Relaxed point defects in P2O3 (P21/m)

Each is one defect in a periodic cell, named by the atoms that it adds and removes. Nearby atoms may have rearranged, and its site needn't be the most stable one. Unless it was free, the lattice is the bulk crystal's, which may come from another functional.

V in place of one P atom (O36P23V, charge -4), loosely relaxed in HSE06:
60
Lattice="-6.2175 7.6917 0.2087 2.0228 7.6917 -6.2859 -4.1947 -7.6917 -6.0771" pbc="T T T"
O -3.872 2.322 -11.736
P -3.548 0.812 -11.188
P -3.612 3.704 -10.9
O -2.028 0.989 -10.696
O -2.091 3.476 -10.425
O -4.335 0.874 -9.762
P -1.326 2.149 -9.637
O -4.403 3.338 -9.503
O -2.925 5.942 -9.159
P -8.048 5.218 -9.148
V -5.433 9.859 -9.066
P -1.293 5.996 -8.92
P -4.143 1.987 -8.589
O -2.525 2.025 -8.474
O -5.127 -1.648 -8.4
O -1.984 -1.119 -8.445
O -1.192 7.376 -8.051
P -4.101 6.121 -8.041
O -4.215 -3.951 -7.872
O -7.98 4.14 -7.919
O -1.197 4.924 -7.675
O -3.551 7.463 -7.322
O -3.934 12.701 -7.188
P -2.903 -3.811 -6.979
P -2.718 -0.791 -7.015
O -3.578 5.018 -6.945
P -5.888 9.434 -6.864
P -2.077 7.805 -6.724
P -8.423 -0.068 -6.489
O -6.015 7.845 -6.489
O -3.083 -2.277 -6.419
P -2.083 4.911 -6.288
O -0.875 2.246 -6.108
O -4.651 9.916 -5.989
O -8.338 -1.531 -5.758
O -1.846 6.451 -5.835
O -6.265 2.073 -5.692
P -7.014 6.915 -5.598
P -6.074 3.629 -5.152
P -6.01 0.615 -4.986
O -1.332 0.258 -4.652
P -1.036 1.868 -4.491
O -3.655 8.198 -4.451
O -4.596 3.447 -4.415
P -4.146 9.613 -4.413
O -4.576 0.938 -4.248
O -7.1 3.719 -3.987
O -7.058 0.575 -3.818
O 0.878 5.019 -3.818
O -5.741 9.51 -3.787
P -4.25 2.276 -3.289
P -0.64 4.758 -3.028
O -5.249 6.17 -3.011
P -3.592 6.095 -2.836
O -5.472 2.331 -2.348
P -6.376 6.255 -1.868
O -3.427 7.335 -1.784
O -3.592 4.853 -1.715
O -5.784 7.497 -0.986
P -4.438 4.699 -0.349

Mn in place of one P atom (MnO36P23, atomic moments summing to 3.9 μB), loosely relaxed in r2SCAN+rVV10:
60
Lattice="-6.2175 7.6917 0.2087 2.0228 7.6917 -6.2859 -4.1947 -7.6917 -6.0771" pbc="T T T"
O -3.957 2.002 -12.129
P -3.765 3.46 -11.409
O -2.218 0.722 -10.84
O -2.217 3.225 -10.79
O -5.202 7.995 -10.195
O -4.623 0.71 -10.077
O -4.628 3.211 -10.031
P -1.759 1.954 -9.902
O -3.211 -1.878 -9.627
O -3.266 5.742 -9.457
P -7.78 5.783 -9.188
Mn -5.382 9.598 -9.132
P -4.55 1.941 -8.988
O -2.88 1.936 -8.742
P -4.39 -1.897 -8.471
P -4.381 5.731 -8.253
O -1.499 7.078 -8.255
O -7.693 4.499 -8.164
O -1.417 4.553 -8.244
O -7.663 7.02 -8.091
O -3.874 -3.18 -7.581
O -3.841 -0.662 -7.522
O -3.853 7.007 -7.356
O -3.772 4.49 -7.345
P -2.32 -0.492 -6.904
P -8.564 -0.491 -6.791
P -8.552 4.262 -6.783
P -2.221 4.335 -6.819
P -2.307 7.28 -6.843
O -2.119 -1.975 -6.26
O -2.004 5.818 -6.157
O -8.382 -1.97 -6.101
O -6.132 9.629 -6.121
O -6.539 1.854 -5.779
P 0.275 3.414 -5.576
P -5.971 8.148 -5.373
P 0.427 8.209 -5.39
P -6.289 0.349 -5.166
P -6.285 3.376 -5.219
O -4.448 8.352 -4.768
O -4.423 10.866 -4.765
O -4.757 3.141 -4.562
O -4.754 0.61 -4.522
O -0.624 0.699 -4.214
O -0.59 3.189 -4.202
O -7.222 3.47 -3.966
P -3.892 9.601 -3.847
P -4.399 1.891 -3.565
O -5.399 5.78 -3.352
P -3.757 5.715 -3.178
P -0.495 1.937 -3.134
P -3.641 -1.875 -3.025
O -5.07 9.611 -2.697
O -5.517 1.905 -2.474
P -6.519 5.794 -2.153
O -3.635 4.461 -2.115
O -3.559 6.973 -2.125
O -6.004 4.514 -1.25
O -5.936 7.044 -1.247
P -4.459 4.261 -0.709

Mn in place of one P atom (MnO36P23, charge -2, atomic moments summing to 4 μB), loosely relaxed in r2SCAN+rVV10:
60
Lattice="-6.2175 7.6917 0.2087 2.0228 7.6917 -6.2859 -4.1947 -7.6917 -6.0771" pbc="T T T"
P -4 3.556 -11.507
O -2.373 0.871 -11.023
O -4.725 0.781 -10.141
P -1.845 2.14 -10.104
O -4.802 3.294 -10.106
O -3.2 -1.831 -9.535
O -3.378 5.775 -9.482
P -4.599 2.037 -9.072
P -4.79 9.711 -9.098
P -7.76 5.826 -9.043
O -2.955 2.067 -8.899
O -1.27 4.602 -8.663
P -4.397 -1.946 -8.435
O -1.568 7.114 -8.321
O -7.726 4.436 -8.158
P -4.432 5.668 -8.189
O -7.721 6.956 -7.851
O -3.924 -3.308 -7.635
O -3.913 4.445 -7.374
O -3.908 7.012 -7.358
O -3.91 -0.809 -7.344
P -2.341 7.362 -6.855
P -8.627 4.074 -6.835
Mn -1.966 4.313 -6.794
P -2.395 -0.702 -6.67
P -8.512 -0.418 -6.719
O -2.2 -2.248 -6.181
O -0.011 9.798 -6.151
O -8.365 -1.867 -5.97
O -1.964 6.143 -5.991
O -6.556 9.212 -5.995
O -6.206 1.925 -5.945
P -0.457 3.053 -5.627
P 0.264 8.312 -5.501
P -5.934 3.405 -5.279
P -6.075 0.467 -5.2
P -6.071 7.875 -5.204
O -4.936 10.796 -4.989
O -4.541 8.299 -4.796
O -4.464 -4.319 -4.729
O -4.56 0.652 -4.607
O -4.438 3.149 -4.64
P -4.096 9.734 -4.107
O -0.602 0.446 -3.956
O -0.907 2.928 -4.042
O -6.963 0.746 -3.853
O -6.845 3.255 -3.905
P -3.984 1.875 -3.678
O -5.212 5.754 -3.275
P -3.713 -1.817 -3.161
P -0.486 1.768 -2.968
P -3.578 5.707 -3.034
O -5.062 9.645 -2.75
O -5.181 1.968 -2.56
P -6.417 5.823 -2.142
O -3.436 6.994 -1.999
O -3.522 4.477 -1.923
O -5.923 4.578 -1.181
O -5.838 7.088 -1.239
P -4.421 4.342 -0.55

Mn in place of one P atom (MnO36P23, charge -3, atomic moments summing to 4.6 μB), relaxed in r2SCAN+rVV10:
60
Lattice="-6.2175 7.6917 0.2087 2.0228 7.6917 -6.2859 -4.1947 -7.6917 -6.0771" pbc="T T T"
P -3.992 3.224 -11.66
O -2.464 3.03 -11.048
O -2.461 0.537 -10.944
O -4.866 3.063 -10.295
O -4.86 0.56 -10.173
P -1.948 1.824 -10.054
O -5.107 8.21 -9.874
O -3.217 -1.918 -9.504
O -3.382 5.567 -9.542
P -1.79 5.5 -9.318
P -4.783 1.881 -9.14
P -7.767 5.786 -9.092
O -3.135 1.854 -8.93
Mn -4.932 9.708 -8.542
P -4.374 -1.91 -8.354
P -4.658 5.55 -8.384
O -1.613 4.173 -8.338
O -1.583 6.664 -8.17
O -7.715 7.093 -8.06
O -7.657 4.577 -7.975
O -4.417 4.256 -7.643
O -3.886 -0.612 -7.463
O -3.834 -3.114 -7.394
O -3.961 6.767 -7.37
P -2.359 -0.363 -6.89
P -2.117 3.841 -6.776
P -2.463 6.854 -6.792
P -8.486 4.382 -6.578
P -8.545 -0.474 -6.532
O -5.896 9.911 -6.464
O 0.001 9.417 -6.23
O -2.099 -1.796 -6.147
O -2.275 5.364 -6.129
O -8.311 -2.002 -5.985
P 0.003 3.801 -6.029
O -6.571 1.955 -5.596
P -5.795 8.434 -5.612
P 0.198 7.978 -5.454
P -6.279 3.454 -4.961
O -4.345 8.568 -4.968
P -6.328 0.464 -4.914
O -3.795 11.066 -4.728
O -4.739 0.66 -4.453
O -0.54 1.039 -4.538
O -0.48 3.499 -4.472
O -4.72 3.203 -4.445
P -3.673 9.799 -3.925
P -4.087 1.922 -3.575
O -7.106 3.484 -3.636
P -0.391 2.25 -3.416
O -5.232 5.981 -3.268
P -3.595 5.994 -3.033
O -5.036 9.836 -2.875
O -4.923 1.929 -2.257
O -3.429 4.664 -2.09
P -6.394 5.811 -2.113
O -3.501 7.153 -1.867
O -5.804 4.494 -1.319
O -5.891 6.998 -1.09
P -4.281 4.269 -0.725

Mn in place of one P atom (MnO36P23, charge -1, atomic moments summing to 4.6 μB), loosely relaxed in r2SCAN+rVV10:
60
Lattice="-6.2175 7.6917 0.2087 2.0228 7.6917 -6.2859 -4.1947 -7.6917 -6.0771" pbc="T T T"
P -3.791 3.421 -11.431
O -2.277 0.699 -10.78
O -2.276 3.2 -10.776
O -4.703 0.695 -10.081
O -4.707 3.202 -10.08
O -5.108 8.025 -10.08
P -1.796 1.948 -9.836
O -3.238 -1.92 -9.578
O -3.284 5.762 -9.537
P -7.806 5.755 -9.142
P -4.636 1.948 -9.01
Mn -5.051 9.607 -8.868
O -2.997 1.95 -8.722
P -4.394 -1.938 -8.395
P -4.438 5.845 -8.377
O -1.492 7.091 -8.355
O -1.492 4.579 -8.254
O -7.692 4.481 -8.109
O -7.69 7.005 -8.067
O -3.861 -3.198 -7.508
O -3.857 -0.678 -7.478
O -3.887 7.143 -7.509
O -3.868 4.629 -7.402
P -2.335 7.398 -6.987
P -2.336 -0.506 -6.878
P -2.336 4.456 -6.843
P -8.575 -0.564 -6.698
P -8.511 4.241 -6.694
O -2.109 -1.969 -6.207
O -2.098 5.949 -6.224
O -6.111 9.652 -6.177
O -8.378 -2.074 -6.085
O 0.229 9.643 -6.061
O -6.585 1.842 -5.762
P 0.273 3.433 -5.598
P -5.972 8.16 -5.42
P 0.403 8.174 -5.357
P -6.324 3.359 -5.171
P -6.291 0.35 -5.113
O -4.459 8.364 -4.794
O -4.436 10.878 -4.768
O -4.726 0.625 -4.588
O -4.76 3.156 -4.635
O -0.642 0.7 -4.281
O -0.619 3.191 -4.253
O -7.169 3.435 -3.862
P -3.942 9.606 -3.836
P -4.14 1.913 -3.703
O -5.359 5.78 -3.336
P -0.562 1.932 -3.188
P -3.661 -1.888 -3.084
P -3.718 5.753 -3.145
O -5.132 9.603 -2.716
O -5.048 1.924 -2.424
P -6.505 5.706 -2.163
O -3.563 4.471 -2.132
O -3.567 6.98 -2.052
O -5.958 4.402 -1.297
O -5.945 6.922 -1.203
P -4.404 4.172 -0.757

Mn in place of one P atom (MnO36P23, charge +1, atomic moments summing to 4.7 μB), relaxed in r2SCAN+rVV10:
60
Lattice="-6.2175 7.6917 0.2087 2.0228 7.6917 -6.2859 -4.1947 -7.6917 -6.0771" pbc="T T T"
P -3.72 3.317 -11.486
O -2.215 0.661 -10.713
O -2.262 3.15 -10.719
O -4.688 0.598 -10.212
O -4.732 3.101 -10.207
O -5.535 8.062 -10.023
O -3.213 -1.968 -9.775
P -1.858 1.912 -9.739
O -3.385 5.698 -9.53
P -7.802 5.735 -9.175
P -4.73 1.851 -9.132
P -4.465 -1.989 -8.723
O -3.113 1.892 -8.715
Mn -5.447 9.687 -8.628
O -1.573 7.056 -8.417
O -1.522 4.544 -8.3
P -4.476 5.737 -8.304
O -7.794 4.466 -8.129
O -7.816 6.983 -8.099
O -7.081 -0.706 -7.886
O -4.031 -3.253 -7.783
O -4.065 -0.735 -7.74
O -3.916 7.055 -7.483
O -3.865 4.535 -7.358
P -2.601 -0.516 -7.003
P -2.353 7.332 -7.002
P -2.308 4.394 -6.859
P -8.772 4.244 -6.821
P -7.732 -0.699 -6.465
O -5.995 9.597 -6.382
O -2.443 -1.978 -6.314
O -2.071 5.893 -6.242
O 0.379 9.548 -6.134
O -7.631 -2.135 -5.874
O -7.102 2.027 -5.635
P -5.906 8.078 -5.583
P -5.823 11.081 -5.554
P 0.531 8.091 -5.406
P -6.777 0.674 -4.978
P -6.589 3.616 -4.957
O -5.268 0.501 -4.855
O -4.41 8.277 -4.936
O -4.334 10.793 -4.911
O -5.024 3.135 -4.635
O -0.609 0.67 -4.483
O -0.526 3.142 -4.443
P -3.884 9.514 -3.979
P -4.45 1.897 -3.726
O -7.315 3.587 -3.606
P -0.501 1.886 -3.376
P -3.755 -1.935 -3.13
P -3.398 5.842 -3.017
O -5.016 6.18 -2.894
O -5.09 9.517 -2.866
O -5.37 1.844 -2.503
O -3.335 4.494 -2.08
P -6 6.192 -1.595
O -5.549 4.783 -0.893
P -4.034 4.189 -0.632
O -5.065 7.272 -0.604

Mn in place of one P atom (MnO36P23, charge +4), loosely relaxed in HSE06:
60
Lattice="-6.2175 7.6917 0.2087 2.0228 7.6917 -6.2859 -4.1947 -7.6917 -6.0771" pbc="T T T"
O -3.83 2.576 -11.978
O -2.687 0.547 -11.02
P -3.253 3.79 -10.993
O -1.943 3.097 -10.387
O -6.171 8.682 -10.412
O -4.967 1.214 -10.171
O -4.348 3.611 -9.763
Mn -1.936 1.477 -9.617
O -3.573 -1.845 -9.509
P -8.169 6.017 -9.428
P -4.706 2.259 -8.92
O -2.806 5.708 -8.91
O -1.759 -0.375 -8.563
O -3.263 1.797 -8.446
O -7.704 4.8 -8.447
P -4.466 -2.029 -8.157
O -1.322 7.481 -7.986
O -0.628 5.069 -7.809
P -3.845 5.534 -7.655
O -3.648 -3.239 -7.432
O -3.946 -0.751 -7.29
P -2.403 -0.341 -6.987
P -8.263 4.461 -6.953
O -3.501 6.884 -6.867
P -8.41 -1.099 -6.695
O -2.808 4.461 -6.695
P -1.373 4.949 -6.468
P -2.049 7.695 -6.532
O -7.222 1.62 -6.374
O -8.067 5.908 -6.259
O -0.487 2.112 -6.245
O -8.303 -2.464 -5.996
P -6.142 2.896 -5.923
O -1.361 6.284 -5.727
P -6.106 8.287 -5.45
P 0.109 8.736 -5.454
P -7.517 0.465 -5.411
O -4.927 1.904 -5.383
P -0.315 3.361 -5.358
O -4.606 8.82 -5.091
O -6.205 -0.24 -5.009
O -5.026 11.303 -4.947
O -6.85 3.178 -4.431
P -4.928 0.685 -4.345
O -0.569 0.663 -4.175
P -4.089 10.035 -4.149
O -0.999 3.142 -3.994
O -4.821 5.724 -3.37
P -7.168 2.231 -3.192
O -5.835 1.329 -3.119
P -0.465 1.807 -3.009
P -3.218 5.49 -3.016
O -5.084 9.825 -2.876
P -3.29 -1.481 -2.709
P -6.123 5.638 -2.422
O -3.334 4.162 -2.073
O -3.187 6.671 -1.765
O -5.775 4.295 -1.562
O -5.622 6.807 -1.193
P -4.361 3.809 -0.874

Mn in place of one P atom (MnO36P23, charge +2), loosely relaxed in HSE06:
60
Lattice="-6.2175 7.6917 0.2087 2.0228 7.6917 -6.2859 -4.1947 -7.6917 -6.0771" pbc="T T T"
P -4.389 3.306 -11.535
O -2.295 1.199 -11.218
O -4.588 0.614 -10.374
O -5.212 3.064 -10.257
Mn -1.976 2.603 -10.117
O -3.044 -1.935 -9.962
O -3.45 5.941 -9.454
P -4.753 1.723 -9.193
P -7.693 5.731 -9.24
P -4.368 -2.034 -9.013
O -3.252 2.115 -8.917
O -1.723 4.252 -8.76
O -4.816 9.878 -8.455
O -7.739 4.378 -8.319
O -1.345 6.708 -8.314
O -4.003 -3.358 -8.127
P -4.416 5.885 -8.134
O -7.782 6.883 -8.088
O -4.026 -0.881 -7.894
O -3.932 4.455 -7.508
P -2.408 3.945 -7.207
O -3.578 6.916 -7.185
P -8.815 4.043 -7.129
P -2.62 -0.741 -7.043
P -7.462 -0.081 -6.88
P -1.991 6.823 -6.815
O -9.044 -0.364 -6.661
O -2.491 -2.267 -6.482
O -2.793 12.524 -6.491
O -1.866 5.254 -6.408
O -0.191 9.745 -6.342
O -6.922 -1.496 -6.053
O -6.414 8.963 -6.135
P 0.064 2.82 -5.912
P 0.54 8.295 -5.646
O -5.541 2.305 -5.492
P -6.212 7.634 -5.212
O -4.623 10.376 -5.131
O -5.037 -3.873 -4.94
P -5.68 0.828 -4.83
P -5.834 3.74 -4.787
O -4.67 7.897 -4.691
O -0.757 2.858 -4.497
O -7.272 0.941 -4.257
O -7.383 3.449 -4.25
O -0.81 0.384 -4.076
P -4.091 9.288 -4.04
O -4.945 1.029 -3.394
P -7.831 2.164 -3.411
O -5.052 3.46 -3.375
P -3.847 -1.926 -3.253
P -0.638 1.791 -3.257
P -3.567 5.735 -3.052
O -5.214 9.476 -2.862
O -5.116 5.843 -2.511
P -5.171 2.223 -2.324
O -3.003 7.074 -2.301
O -2.976 4.596 -1.88
P -5.742 6.053 -1.041
P -3.281 4.822 -0.385
